Relaxed point defects in Cu6SnSi2S9 (Cc)

Each is one defect in a periodic cell, named by the atoms that it adds and removes. Nearby atoms may have rearranged, and its site needn't be the most stable one. Unless it was free, the lattice is the bulk crystal's, which may come from another functional.

One Sn vacancy (Cu36S54Si12Sn5, charge -1, atomic moments summing to 0.8 μB), relaxed in r2SCAN:
107
Lattice="-9.6363 5.6049 0.0381 -9.6363 -5.6049 0.0381 0.2143 0 18.261" pbc="T T T"
S -9.527 -4.534 0.057
Cu -7.212 -1.096 0.684
Cu -13.899 -0.907 0.71
Sn -10.725 1.038 0.655
Sn -4.28 1 0.658
Cu -10.513 4.826 0.686
Cu -10.612 -2.802 0.793
Cu -14.072 2.941 0.825
Cu -7.375 2.984 0.761
S -17.07 0.874 3.011
S -10.677 -2.615 3.111
S -13.773 -0.905 3.07
S -7.348 -0.924 3.056
S -13.894 2.979 3.118
S -7.47 2.987 3.086
S -10.533 4.704 3.053
S -10.634 0.893 3.169
S -4.206 0.892 3.16
Si -8.462 4.801 3.649
Si -11.762 -0.913 3.733
Si -5.337 -0.92 3.712
Cu -8.432 -2.857 3.797
Cu -14.909 0.973 3.807
Cu -8.334 0.998 3.826
Cu -1.919 0.979 3.81
Cu -11.675 2.883 3.845
Cu -5.284 2.868 3.82
S -8.486 4.76 5.947
S -5.277 -0.855 5.957
S -11.696 -0.844 5.985
S -8.491 -2.882 6.088
S -14.776 0.923 6.117
S -8.354 0.928 6.124
S -1.923 0.925 6.101
S -11.688 2.72 6.127
S -5.259 2.719 6.104
Si -9.512 -4.624 6.684
Si -12.751 0.998 6.706
Si -6.318 0.998 6.687
Cu -12.661 -2.8 6.828
Cu -6.267 -2.823 6.779
Cu -15.923 -0.933 6.845
Cu -9.482 -0.945 6.843
Cu -3.059 -0.943 6.817
Cu -9.451 2.823 6.8
S -9.381 -4.619 8.907
S -12.598 0.985 8.922
S -6.17 0.982 8.899
S -6.2 -2.921 9.039
S -12.628 -2.918 9.086
S -16.082 -1.013 9.119
S -9.658 -1.01 9.113
S -3.232 -1.016 9.085
S -9.417 2.688 9.059
Sn -13.814 -0.99 9.806
Sn -7.381 -1.002 9.772
Sn -10.592 4.612 9.785
Cu -10.47 0.92 9.933
Cu -4.041 0.911 9.916
Cu -7.33 2.696 9.941
Cu -10.539 -2.91 9.961
Cu -16.89 0.916 9.956
Cu -13.757 2.695 9.98
S -10.45 0.906 12.234
S -4.024 0.896 12.217
S -7.354 2.612 12.226
S -10.577 -2.987 12.25
S -13.742 -0.901 12.325
S -7.314 -0.898 12.305
S -16.869 0.904 12.253
S -13.785 2.611 12.267
S -10.519 4.711 12.315
Si -14.854 0.903 12.943
Si -8.428 0.915 12.887
Si -2.001 0.906 12.868
Cu -8.366 -2.854 12.987
Cu -11.478 -0.991 13.014
Cu -5.04 -0.999 13.013
Cu -11.579 2.763 13.007
Cu -5.153 2.76 12.983
Cu -8.243 4.607 13.001
S -14.792 0.827 15.146
S -8.361 0.846 15.127
S -1.928 0.845 15.116
S -5.141 2.889 15.242
S -8.396 -2.73 15.257
S -11.46 -0.92 15.303
S -5.021 -0.929 15.3
S -11.565 2.882 15.281
S -8.217 4.684 15.272
Si -9.425 -0.991 15.872
Si -2.974 -1.004 15.852
Cu -12.593 -2.801 16.002
Cu -6.25 -2.699 16.042
Si -15.838 -1.014 16.028
Cu -12.603 0.954 16.02
Cu -6.107 0.977 16.015
Cu -9.336 2.823 15.97
Cu -9.364 -4.679 16.137
S -9.272 -0.972 18.074
S -2.83 -0.999 18.068
S -15.79 -0.828 18.109
S -6.239 -2.982 18.213
S -9.282 2.94 18.224
S -12.491 -2.67 18.258
S -6.353 0.982 18.271
S -12.801 1.055 18.276

One interstitial S atom (Cu36S55Si12Sn6, charge -2), loosely relaxed in r2SCAN:
109
Lattice="-9.6363 5.6049 0.0381 -9.6363 -5.6049 0.0381 0.2143 0 18.261" pbc="T T T"
Cu -7.334 -0.888 0.74
Cu -13.784 -0.832 0.737
Sn -17.137 1.016 0.701
Sn -10.709 1.018 0.666
Cu -10.653 -2.676 0.815
Sn -4.194 1.003 0.785
Cu -7.408 2.882 0.809
Cu -10.463 4.664 0.862
Cu -14.184 2.332 1.385
S -3.924 -1.155 1.724
S -7.286 -0.933 3.03
S -10.667 -2.635 3.111
S -13.766 -0.943 3.059
S -7.575 2.978 3.102
S -10.715 4.668 3.14
S -17.188 0.826 3.237
S -10.646 0.871 3.185
Si -5.147 -0.917 3.478
S -4.407 1.219 3.45
Si -11.763 -0.941 3.736
S -14.158 2.543 3.679
Si -8.692 4.651 3.742
Cu -8.454 -2.713 3.829
Cu -8.362 0.914 3.801
Cu -2.122 1.066 3.82
Cu -11.854 2.727 3.885
Cu -5.506 3.129 4.034
Cu -15.09 0.516 4.158
S -11.717 -0.873 5.982
S -5.31 -0.846 5.966
S -8.561 4.734 5.996
S -8.481 -2.912 6.106
S -8.352 0.91 6.1
S -1.963 0.907 6.117
S -11.717 2.674 6.184
S -5.332 2.757 6.273
S -14.843 0.818 6.395
Si -9.568 -4.61 6.697
Si -6.315 0.944 6.701
Cu -12.696 -2.812 6.8
Cu -6.252 -2.772 6.802
Cu -9.491 -0.957 6.778
Cu -3.14 -0.966 6.791
Si -12.77 0.954 6.768
Cu -9.478 2.755 6.799
Cu -16.085 -1.006 7.008
S -9.397 -4.623 8.903
S -6.214 0.977 8.93
S -9.651 -1.003 9.039
S -12.594 0.954 8.973
S -12.645 -2.91 9.055
S -6.23 -2.929 9.059
S -3.26 -1.033 9.061
S -9.417 2.67 9.053
S -16.148 -1.023 9.271
Sn -10.617 4.596 9.724
Sn -13.841 -1.011 9.814
Sn -7.398 -1 9.774
Cu -4.081 0.909 9.829
Cu -10.543 -2.89 9.868
Cu -10.477 0.891 9.898
Cu -13.771 2.672 9.947
Cu -16.937 0.942 9.995
Cu -7.365 2.654 10.005
S -10.531 -2.891 12.132
S -4.021 0.977 12.111
S -10.422 0.904 12.181
S -13.781 2.648 12.22
S -10.509 4.782 12.202
S -13.735 -0.853 12.322
S -7.305 -0.856 12.281
S -16.879 0.95 12.282
S -7.359 2.65 12.269
Si -1.98 1.014 12.711
Cu -11.534 2.796 12.822
Cu -5.035 -0.936 12.885
Si -8.424 0.935 12.887
Si -14.85 0.954 12.902
Cu -8.368 -2.789 12.984
Cu -11.472 -0.959 12.993
Cu -5.14 2.794 12.966
Cu -8.277 4.648 12.983
S -1.896 0.931 14.864
S -4.996 -0.904 15.146
S -14.784 0.873 15.131
S -8.341 0.873 15.113
S -11.536 2.877 15.067
S -5.124 2.921 15.231
S -8.334 -2.675 15.252
S -11.433 -0.879 15.274
S -8.246 4.71 15.269
Si -2.905 -0.948 15.597
Cu -12.511 -2.787 15.947
Cu -6.077 -2.756 15.929
Si -15.843 -0.982 15.872
Si -9.4 -0.96 15.858
Cu -9.387 2.829 15.925
Cu -9.352 -4.595 15.971
Cu -12.571 1.027 15.952
Cu -6.077 0.963 15.959
S -2.489 -0.627 17.541
S -9.251 -0.964 18.048
S -15.709 -0.977 18.07
S -6.069 -2.718 18.189
S -12.519 -2.635 18.2
S -6.25 1.033 18.208
S -12.76 1.103 18.22
S -9.278 2.908 18.182
S -9.536 -4.587 18.255

One interstitial S atom (Cu36S55Si12Sn6, charge -1, atomic moments summing to 0.8 μB), loosely relaxed in r2SCAN:
109
Lattice="-9.6363 5.6049 0.0381 -9.6363 -5.6049 0.0381 0.2143 0 18.261" pbc="T T T"
Cu -7.359 -0.9 0.748
Sn -17.147 1.002 0.683
Sn -10.691 1.014 0.666
Sn -4.234 0.975 0.722
Cu -10.67 -2.693 0.818
Cu -13.795 -0.885 0.754
Cu -7.427 2.883 0.808
Cu -10.497 4.679 0.847
Cu -14.114 2.396 1.334
S -3.939 -1.161 1.84
S -7.291 -0.931 3.044
S -10.667 -2.638 3.107
S -13.76 -0.95 3.058
S -7.579 2.976 3.099
S -10.712 4.666 3.135
S -17.19 0.834 3.222
S -10.643 0.868 3.183
S -4.392 1.244 3.405
Si -5.182 -0.887 3.562
S -14.129 2.524 3.632
Si -11.756 -0.945 3.741
Si -8.688 4.656 3.74
Cu -8.465 -2.712 3.84
Cu -8.367 0.918 3.808
Cu -2.123 1.069 3.819
Cu -11.825 2.723 3.924
Cu -5.5 3.109 4.023
Cu -15.071 0.544 4.127
S -11.713 -0.874 5.982
S -5.289 -0.845 5.954
S -8.554 4.737 5.986
S -8.48 -2.906 6.108
S -8.349 0.908 6.102
S -1.953 0.911 6.11
S -11.705 2.681 6.202
S -5.311 2.746 6.248
S -14.833 0.843 6.355
Si -9.561 -4.607 6.704
Si -6.319 0.952 6.705
Cu -12.683 -2.81 6.813
Cu -6.252 -2.761 6.787
Cu -9.491 -0.957 6.79
Cu -3.12 -0.957 6.802
Si -12.756 0.956 6.772
Cu -9.463 2.763 6.805
Cu -16.048 -1.001 6.966
S -9.391 -4.618 8.906
S -6.205 0.978 8.922
S -6.227 -2.919 9.045
S -9.661 -0.995 9.049
S -12.597 0.96 8.971
S -12.641 -2.914 9.062
S -3.259 -1.028 9.066
S -9.415 2.673 9.058
S -16.135 -1.019 9.229
Sn -10.613 4.602 9.727
Sn -13.837 -1.012 9.812
Sn -7.405 -1 9.769
Cu -4.078 0.91 9.845
Cu -10.54 -2.889 9.879
Cu -10.479 0.903 9.914
Cu -16.922 0.939 9.98
Cu -13.776 2.679 9.95
Cu -7.356 2.668 9.994
S -10.531 -2.897 12.147
S -4.019 0.973 12.125
S -10.43 0.912 12.196
S -13.779 2.65 12.222
S -10.51 4.775 12.215
S -13.734 -0.853 12.32
S -7.307 -0.857 12.275
S -16.877 0.943 12.267
S -7.354 2.65 12.259
Si -1.979 1.006 12.722
Cu -5.038 -0.938 12.884
Si -8.424 0.939 12.88
Si -14.851 0.956 12.896
Cu -11.544 2.797 12.857
Cu -8.361 -2.797 12.979
Cu -11.471 -0.962 12.995
Cu -5.139 2.796 12.964
Cu -8.273 4.643 12.98
S -1.896 0.928 14.888
S -5.008 -0.897 15.147
S -14.787 0.872 15.129
S -8.346 0.875 15.111
S -11.542 2.895 15.103
S -8.33 -2.674 15.249
S -5.121 2.919 15.229
S -11.439 -0.878 15.277
S -8.241 4.711 15.264
Si -2.925 -0.93 15.603
Si -9.403 -0.96 15.849
Cu -12.511 -2.785 15.941
Cu -6.081 -2.752 15.936
Si -15.84 -0.984 15.865
Cu -6.09 0.968 15.945
Cu -9.378 2.835 15.922
Cu -9.346 -4.596 15.961
Cu -12.573 1.036 15.953
S -2.576 -0.686 17.593
S -9.265 -0.979 18.049
S -15.713 -0.987 18.072
S -9.547 -4.588 18.238
S -12.528 -2.672 18.193
S -6.061 -2.713 18.198
S -12.753 1.047 18.226
S -6.287 1.021 18.197
S -9.295 2.918 18.179

One interstitial Cu atom (Cu37S54Si12Sn6, charge +1), loosely relaxed in r2SCAN:
109
Lattice="-9.6363 5.6049 0.0381 -9.6363 -5.6049 0.0381 0.2143 0 18.261" pbc="T T T"
Sn -10.715 0.999 0.618
Sn -4.288 1.005 0.61
Sn -17.127 0.998 0.658
Cu -10.634 -2.719 0.813
Cu -13.805 -0.93 0.803
Cu -7.38 -0.93 0.785
Cu -13.855 2.908 0.829
Cu -7.437 2.889 0.816
Cu -10.592 4.68 0.793
S -10.655 -2.679 3.084
S -13.764 -0.957 3.089
S -7.353 -0.942 3.074
S -10.625 0.846 3.128
S -4.207 0.858 3.129
S -13.887 2.948 3.103
S -7.455 2.947 3.09
S -10.553 4.68 3.082
S -17.055 0.855 3.175
Si -11.731 -0.967 3.687
Si -5.326 -0.946 3.683
Si -8.53 4.657 3.71
Cu -8.466 -2.793 3.846
Cu -14.79 0.951 3.814
Cu -8.37 0.965 3.82
Cu -1.946 0.964 3.825
Cu -11.674 2.817 3.783
Cu -5.256 2.81 3.822
S -11.654 -0.914 5.915
S -5.276 -0.848 5.932
S -8.467 4.737 5.959
S -8.433 -2.928 6.121
S -14.747 0.882 6.097
S -8.348 0.902 6.108
S -1.908 0.878 6.114
S -11.656 2.672 6.052
S -5.24 2.711 6.09
Si -12.688 0.915 6.63
Si -9.505 -4.644 6.718
Si -6.315 1.003 6.66
Cu -6.197 -2.854 6.818
Cu -12.644 -2.838 6.8
Cu -15.899 -0.96 6.833
Cu -9.446 -0.983 6.811
Cu -3.056 -1.023 6.789
Cu -9.442 2.79 6.762
Cu -13.736 2.739 8.272
S -12.535 0.923 8.813
S -9.386 -4.619 8.93
S -6.185 1.022 8.872
S -9.428 2.685 9.017
S -12.643 -2.879 9.055
S -6.25 -2.866 9.146
S -16.089 -0.998 9.093
S -9.715 -1.024 9.064
S -3.231 -0.911 9.117
Sn -13.831 -0.972 9.815
Sn -7.468 -0.882 9.766
Sn -10.56 4.604 9.827
Cu -10.44 0.921 9.932
Cu -4.122 1.021 9.926
Cu -7.359 2.73 9.931
Cu -10.568 -2.917 9.952
Cu -16.908 0.883 9.973
Cu -4.582 -2.132 10.523
S -10.577 -2.966 12.228
S -10.455 0.912 12.212
S -4.044 0.937 12.207
S -7.365 2.636 12.21
S -13.755 -0.882 12.335
S -7.34 -0.868 12.28
S -16.887 0.93 12.253
S -10.531 4.733 12.321
S -13.718 2.598 12.474
Cu -5.069 -0.974 12.943
Si -8.442 0.941 12.885
Si -2.017 0.944 12.853
Cu -8.374 -2.817 12.978
Cu -11.492 -0.978 12.988
Si -14.888 0.903 12.955
Cu -5.174 2.787 12.978
Cu -8.262 4.624 12.974
Cu -11.45 2.77 13.06
S -8.377 0.849 15.11
S -1.954 0.853 15.08
S -8.37 -2.72 15.24
S -14.815 0.83 15.173
S -5.159 2.879 15.243
S -11.465 -0.921 15.267
S -5.042 -0.913 15.254
S -11.569 2.884 15.313
S -8.247 4.676 15.254
Si -9.431 -1.002 15.839
Si -3.004 -0.994 15.825
Cu -6.148 -2.794 15.934
Si -15.859 -1.015 15.892
Cu -9.374 -4.659 15.96
Cu -12.567 -2.8 15.955
Cu -12.592 0.944 16.002
Cu -6.168 0.951 15.976
Cu -9.335 2.799 15.951
S -9.281 -0.995 18.041
S -2.861 -0.983 18.025
S -15.712 -1.002 18.09
S -9.559 -4.618 18.218
S -12.508 -2.686 18.204
S -6.091 -2.688 18.181
S -6.349 0.992 18.233
S -9.302 2.917 18.2
S -12.781 0.997 18.256

One interstitial Si atom (Cu36S54Si13Sn6, charge +2), loosely relaxed in r2SCAN:
109
Lattice="-9.6363 5.6049 0.0381 -9.6363 -5.6049 0.0381 0.2143 0 18.261" pbc="T T T"
Sn -4.325 1.019 0.642
Cu -13.83 -1.04 0.707
Sn -17.058 0.992 0.74
Sn -10.527 0.992 0.732
Cu -13.865 3.045 0.71
Cu -10.609 -2.725 0.831
Cu -7.369 -0.91 0.79
Cu -7.47 2.925 0.801
Cu -10.529 4.715 0.82
Si -14.521 1.004 1.63
S -10.681 -2.662 3.11
S -13.729 -0.982 3.133
S -7.371 -0.936 3.084
S -7.497 3.005 3.086
S -13.81 3.066 3.144
S -10.588 4.681 3.099
S -10.621 0.876 3.238
S -4.232 0.9 3.165
S -17.193 0.907 3.338
Si -11.675 -0.955 3.822
Si -5.378 -0.862 3.777
Cu -1.965 0.968 3.841
Si -8.591 4.682 3.822
Cu -14.759 0.997 3.941
Cu -8.33 1 3.868
Cu -11.613 2.826 3.93
Cu -5.343 2.808 3.862
Cu -8.539 -2.726 3.952
S -11.691 -0.865 6.027
S -5.273 -0.848 5.982
S -8.5 4.731 6.039
S -8.359 0.919 6.145
S -1.935 0.917 6.115
S -5.262 2.72 6.122
S -8.482 -2.881 6.196
S -14.781 0.912 6.185
S -11.697 2.72 6.172
Si -6.332 1.01 6.735
Si -9.544 -4.611 6.761
Cu -12.667 -2.808 6.838
Cu -6.239 -2.794 6.812
Cu -3.064 -0.939 6.847
Si -12.737 0.997 6.769
Cu -9.469 2.791 6.844
Cu -15.921 -0.96 6.897
Cu -9.489 -0.934 6.891
S -6.178 0.992 8.923
S -9.4 -4.625 8.955
S -12.616 0.979 8.952
S -12.628 -2.922 9.083
S -6.208 -2.919 9.061
S -16.106 -1.008 9.147
S -9.681 -1.01 9.137
S -3.26 -1.01 9.094
S -9.433 2.671 9.09
Sn -13.83 -1.017 9.797
Sn -7.398 -1.001 9.772
Sn -10.623 4.596 9.789
Cu -4.06 0.922 9.905
Cu -7.347 2.703 9.949
Cu -10.551 -2.907 9.974
Cu -16.912 0.923 9.958
Cu -10.497 0.91 9.951
Cu -13.766 2.703 9.98
S -10.578 -2.97 12.249
S -16.895 0.916 12.244
S -10.469 0.913 12.236
S -4.031 0.905 12.189
S -7.367 2.627 12.221
S -13.749 -0.885 12.303
S -7.322 -0.886 12.284
S -13.783 2.635 12.251
S -10.542 4.713 12.298
Si -2.011 0.921 12.822
Cu -5.062 -0.984 12.947
Si -14.866 0.927 12.854
Si -8.442 0.921 12.851
Cu -5.157 2.756 12.911
Cu -8.281 4.615 12.944
Cu -8.373 -2.836 12.964
Cu -11.493 -0.989 12.989
Cu -11.587 2.763 12.999
S -14.817 0.83 15.097
S -8.376 0.843 15.102
S -1.942 0.841 15.07
S -8.401 -2.724 15.233
S -5.04 -0.904 15.228
S -5.15 2.852 15.177
S -8.272 4.671 15.221
S -11.478 -0.933 15.284
S -11.596 2.886 15.273
Cu -6.168 -2.785 15.82
Si -15.865 -1.041 15.769
Si -9.429 -0.987 15.817
Si -3.01 -0.975 15.776
Cu -12.583 -2.818 15.912
Cu -12.608 0.946 15.878
Cu -9.356 2.801 15.898
Cu -9.369 -4.666 15.972
Cu -6.171 0.953 15.95
S -15.734 -1.047 17.952
S -9.272 -1.019 18.043
S -2.814 -0.904 18.001
S -6.113 -2.614 18.057
S -9.322 2.953 18.147
S -9.473 -4.601 18.238
S -12.468 -2.743 18.173
S -12.659 1.003 18.223
S -6.371 1.02 18.212

One interstitial Si atom (Cu36S54Si13Sn6, charge +1, atomic moments summing to 0.8 μB), loosely relaxed in r2SCAN:
109
Lattice="-9.6363 5.6049 0.0381 -9.6363 -5.6049 0.0381 0.2143 0 18.261" pbc="T T T"
Sn -4.318 1.023 0.638
Cu -13.851 -0.988 0.691
Sn -10.562 0.988 0.699
Cu -13.875 3.027 0.712
Cu -10.614 -2.711 0.827
Cu -7.337 -0.921 0.798
Sn -17.104 0.95 0.767
Cu -7.458 2.946 0.805
Cu -10.513 4.728 0.84
Si -14.632 1.022 1.61
S -10.661 -2.64 3.108
S -13.738 -0.998 3.148
S -7.363 -0.897 3.089
S -7.495 3.032 3.095
S -10.566 4.698 3.119
S -10.637 0.885 3.207
S -4.223 0.923 3.156
S -13.834 3.093 3.171
S -17.203 0.947 3.498
Si -11.697 -0.946 3.799
Si -5.364 -0.838 3.776
Cu -1.956 0.992 3.826
Cu -14.832 0.992 3.934
Cu -8.347 1.03 3.863
Cu -11.627 2.843 3.907
Cu -5.345 2.809 3.868
Si -8.568 4.716 3.863
Cu -8.542 -2.653 3.983
S -11.69 -0.858 6.018
S -5.281 -0.833 5.99
S -8.365 0.924 6.144
S -1.935 0.927 6.108
S -5.273 2.726 6.13
S -8.53 4.711 6.087
S -8.494 -2.868 6.237
S -14.779 0.912 6.194
S -11.693 2.715 6.159
Si -6.338 1.014 6.735
Si -9.548 -4.609 6.771
Cu -12.672 -2.801 6.828
Cu -6.239 -2.793 6.811
Cu -3.063 -0.937 6.822
Si -12.738 0.996 6.76
Cu -15.939 -0.95 6.897
Cu -9.502 -0.916 6.895
Cu -9.486 2.771 6.878
S -6.185 0.988 8.926
S -9.406 -4.626 8.969
S -12.612 0.977 8.951
S -12.632 -2.926 9.075
S -6.209 -2.918 9.063
S -9.686 -1.005 9.145
S -3.259 -1.022 9.073
S -9.441 2.661 9.118
S -16.108 -1.012 9.151
Sn -13.831 -1.017 9.79
Sn -7.405 -1.002 9.777
Sn -10.627 4.59 9.791
Cu -4.061 0.908 9.881
Cu -7.346 2.697 9.946
Cu -10.558 -2.906 9.971
Cu -16.912 0.922 9.956
Cu -10.508 0.904 9.975
Cu -13.766 2.697 9.977
S -10.575 -2.977 12.245
S -16.885 0.91 12.241
S -4.025 0.889 12.166
S -13.778 2.63 12.246
S -7.369 2.617 12.216
S -13.743 -0.89 12.289
S -7.32 -0.891 12.288
S -10.467 0.906 12.255
S -10.54 4.71 12.294
Si -2.012 0.915 12.821
Cu -5.059 -0.988 12.949
Si -14.858 0.92 12.858
Si -8.437 0.916 12.864
Cu -5.15 2.746 12.872
Cu -8.28 4.608 12.933
Cu -8.37 -2.845 12.961
Cu -11.494 -0.999 12.99
Cu -11.585 2.763 12.998
S -14.802 0.81 15.082
S -8.366 0.831 15.11
S -1.928 0.829 15.061
S -5.12 2.815 15.123
S -8.373 -2.734 15.229
S -5.026 -0.91 15.226
S -8.252 4.651 15.205
S -11.459 -0.957 15.278
S -11.57 2.887 15.267
Si -15.836 -1.087 15.747
Cu -6.142 -2.808 15.822
Si -9.415 -1.007 15.825
Si -2.998 -0.986 15.78
Cu -12.574 -2.839 15.926
Cu -12.593 0.938 15.856
Cu -9.334 2.792 15.926
Cu -9.338 -4.678 15.956
Cu -6.155 0.95 15.965
S -15.71 -1.077 17.879
S -9.25 -1.015 18.046
S -2.815 -0.911 18.002
S -6.109 -2.631 18.053
S -9.517 -4.589 18.206
S -12.483 -2.717 18.185
S -12.651 1.001 18.161
S -6.362 1.028 18.223
S -9.319 2.954 18.173

One interstitial Sn atom (Cu36S54Si12Sn7, charge +2), relaxed in r2SCAN:
109
Lattice="-9.6363 5.6049 0.0381 -9.6363 -5.6049 0.0381 0.2143 0 18.261" pbc="T T T"
Sn -17.176 0.903 0.699
Sn -4.276 0.942 0.698
Sn -10.517 1.001 0.703
Cu -10.619 -2.695 0.83
Cu -13.79 -1.095 0.779
Cu -7.312 -0.85 0.827
Cu -7.419 2.933 0.812
Cu -10.587 4.68 0.811
Sn -14.498 1.534 1.985
S -10.607 -2.659 3.111
S -3.897 -2.068 3.071
S -13.673 -1.099 3.103
S -7.316 -0.96 3.113
S -7.556 2.957 3.107
S -10.614 4.697 3.107
S -10.62 0.848 3.223
S -4.294 1.093 3.238
S -17.214 0.798 3.328
Si -11.666 -0.989 3.829
Si -5.337 -0.727 3.836
Cu -1.999 1.027 3.824
Si -8.657 4.621 3.844
Cu -8.458 -2.776 3.943
Cu -8.357 0.936 3.881
Cu -11.514 2.773 3.993
Cu -5.464 2.945 3.986
Cu -15.206 0.099 4.241
S -11.684 -0.87 6.036
S -5.27 -0.805 6.038
S -1.934 0.923 6.108
S -8.537 4.707 6.06
S -8.479 -2.894 6.184
S -8.361 0.913 6.16
S -14.781 0.987 6.208
S -11.691 2.724 6.207
S -5.262 2.732 6.209
Si -9.55 -4.612 6.763
Cu -6.266 -2.732 6.837
Cu -15.931 -0.906 6.841
Si -12.73 0.99 6.769
Si -6.347 1.02 6.786
Cu -12.644 -2.806 6.854
Cu -9.483 -0.952 6.891
Cu -3.06 -0.918 6.862
Cu -9.475 2.762 6.886
S -9.397 -4.621 8.952
S -12.604 0.976 8.956
S -6.19 0.997 8.967
S -12.621 -2.922 9.097
S -6.2 -2.913 9.079
S -16.103 -0.994 9.128
S -9.671 -1.009 9.134
S -3.252 -1.006 9.105
S -9.417 2.672 9.123
Sn -13.831 -1.013 9.795
Sn -7.4 -1.005 9.796
Sn -10.611 4.6 9.788
Cu -10.492 0.904 9.948
Cu -4.06 0.923 9.907
Cu -10.543 -2.903 9.968
Cu -16.909 0.924 9.958
Cu -13.752 2.7 9.978
Cu -7.33 2.73 9.973
S -10.544 -2.95 12.236
S -16.875 0.925 12.247
S -10.438 0.911 12.236
S -4.012 0.935 12.191
S -13.76 2.643 12.247
S -7.34 2.643 12.247
S -13.733 -0.872 12.3
S -7.302 -0.872 12.297
S -10.515 4.738 12.288
Si -1.985 0.947 12.803
Cu -5.035 -0.969 12.927
Si -14.847 0.938 12.851
Si -8.416 0.935 12.866
Cu -8.351 -2.826 12.977
Cu -11.476 -0.981 12.984
Cu -11.551 2.772 12.95
Cu -5.136 2.781 12.952
Cu -8.258 4.628 12.966
S -1.892 0.878 15.039
S -14.783 0.84 15.097
S -8.342 0.849 15.116
S -8.339 -2.708 15.242
S -4.995 -0.881 15.2
S -11.527 2.92 15.216
S -5.116 2.876 15.219
S -8.221 4.692 15.249
S -11.433 -0.914 15.273
Si -2.944 -0.936 15.729
Si -15.82 -1.014 15.816
Si -9.391 -0.983 15.83
Cu -12.531 -2.792 15.92
Cu -6.08 -2.757 15.867
Cu -12.565 1.006 15.884
Cu -9.307 2.812 15.916
Cu -9.324 -4.64 15.972
Cu -6.133 0.959 15.961
Cu -13.669 2.714 17.804
S -2.829 -1 17.922
S -15.663 -1.002 18.027
S -6.208 -2.662 18.121
S -9.234 -1.014 18.056
S -9.577 -4.613 18.226
S -12.466 -2.808 18.172
S -12.595 0.808 18.187
S -6.314 1.038 18.218
S -9.275 2.963 18.162

One interstitial Sn atom (Cu36S54Si12Sn7, charge +1, atomic moments summing to 0.8 μB), loosely relaxed in r2SCAN:
109
Lattice="-9.6363 5.6049 0.0381 -9.6363 -5.6049 0.0381 0.2143 0 18.261" pbc="T T T"
Sn -10.542 1.039 0.689
Sn -4.285 0.964 0.678
Cu -10.638 -2.666 0.825
Cu -13.791 -1.025 0.795
Cu -7.31 -0.891 0.801
Sn -17.377 0.717 0.768
Cu -7.392 3.001 0.796
Cu -10.582 4.727 0.822
Sn -14.681 1.512 1.921
S -10.582 -2.638 3.108
S -3.933 -2.134 3.063
S -13.656 -1.094 3.116
S -7.304 -0.921 3.101
S -7.535 3.013 3.106
S -10.568 4.731 3.121
S -10.609 0.872 3.211
S -4.261 1.082 3.219
S -17.174 0.878 3.599
Si -11.655 -0.97 3.814
Si -5.313 -0.737 3.803
Cu -1.974 1.043 3.826
Cu -8.333 0.987 3.855
Si -8.606 4.686 3.895
Cu -8.469 -2.664 4.002
Cu -11.517 2.817 3.964
Cu -5.438 2.925 3.966
Cu -15.154 0.086 4.29
S -11.672 -0.862 6.032
S -5.26 -0.807 6.017
S -8.352 0.916 6.141
S -1.925 0.929 6.112
S -8.557 4.683 6.121
S -11.682 2.719 6.189
S -5.262 2.734 6.197
S -8.489 -2.869 6.251
S -14.762 0.971 6.263
Si -9.543 -4.613 6.782
Cu -12.644 -2.8 6.836
Cu -6.253 -2.73 6.827
Cu -3.055 -0.923 6.838
Si -12.711 0.99 6.782
Si -6.336 1.014 6.763
Cu -15.942 -0.921 6.874
Cu -9.492 -0.915 6.901
Cu -9.486 2.737 6.894
S -6.183 0.983 8.948
S -9.401 -4.626 8.972
S -12.578 0.972 8.974
S -12.62 -2.924 9.083
S -6.194 -2.913 9.078
S -9.67 -1.001 9.15
S -3.243 -1.019 9.085
S -9.419 2.649 9.133
S -16.101 -1.001 9.153
Sn -13.82 -1.013 9.79
Sn -7.396 -1.008 9.801
Sn -10.608 4.583 9.787
Cu -4.055 0.909 9.881
Cu -10.545 -2.903 9.966
Cu -16.908 0.928 9.958
Cu -10.489 0.897 10.001
Cu -13.745 2.692 9.974
Cu -7.325 2.706 9.958
S -10.552 -2.963 12.233
S -16.864 0.927 12.243
S -4.011 0.896 12.159
S -13.752 2.64 12.241
S -7.337 2.63 12.23
S -13.722 -0.878 12.286
S -7.305 -0.879 12.302
S -10.435 0.91 12.273
S -10.506 4.731 12.282
Si -1.994 0.931 12.797
Cu -5.045 -0.982 12.942
Si -14.835 0.933 12.851
Si -8.408 0.933 12.885
Cu -5.116 2.757 12.886
Cu -8.241 4.624 12.947
Cu -8.358 -2.835 12.979
Cu -11.469 -0.994 12.992
Cu -11.549 2.782 12.963
S -1.903 0.863 15.019
S -14.767 0.821 15.073
S -8.329 0.847 15.129
S -5.091 2.832 15.139
S -8.322 -2.703 15.239
S -5.005 -0.905 15.208
S -11.521 2.92 15.223
S -8.197 4.668 15.222
S -11.427 -0.935 15.275
Si -2.955 -0.947 15.735
Si -15.783 -1.061 15.782
Si -9.389 -0.989 15.837
Cu -9.294 -4.658 15.904
Cu -12.537 -2.816 15.929
Cu -6.075 -2.796 15.905
Cu -12.556 0.997 15.873
Cu -9.3 2.813 15.929
Cu -6.102 0.959 15.989
Cu -13.744 2.748 17.795
S -15.606 -1.008 17.917
S -2.866 -1.002 17.925
S -9.731 -4.566 18.1
S -9.25 -0.988 18.057
S -12.503 -2.759 18.179
S -6.291 -2.767 18.16
S -12.609 0.86 18.169
S -6.334 1.039 18.24
S -9.271 3 18.174
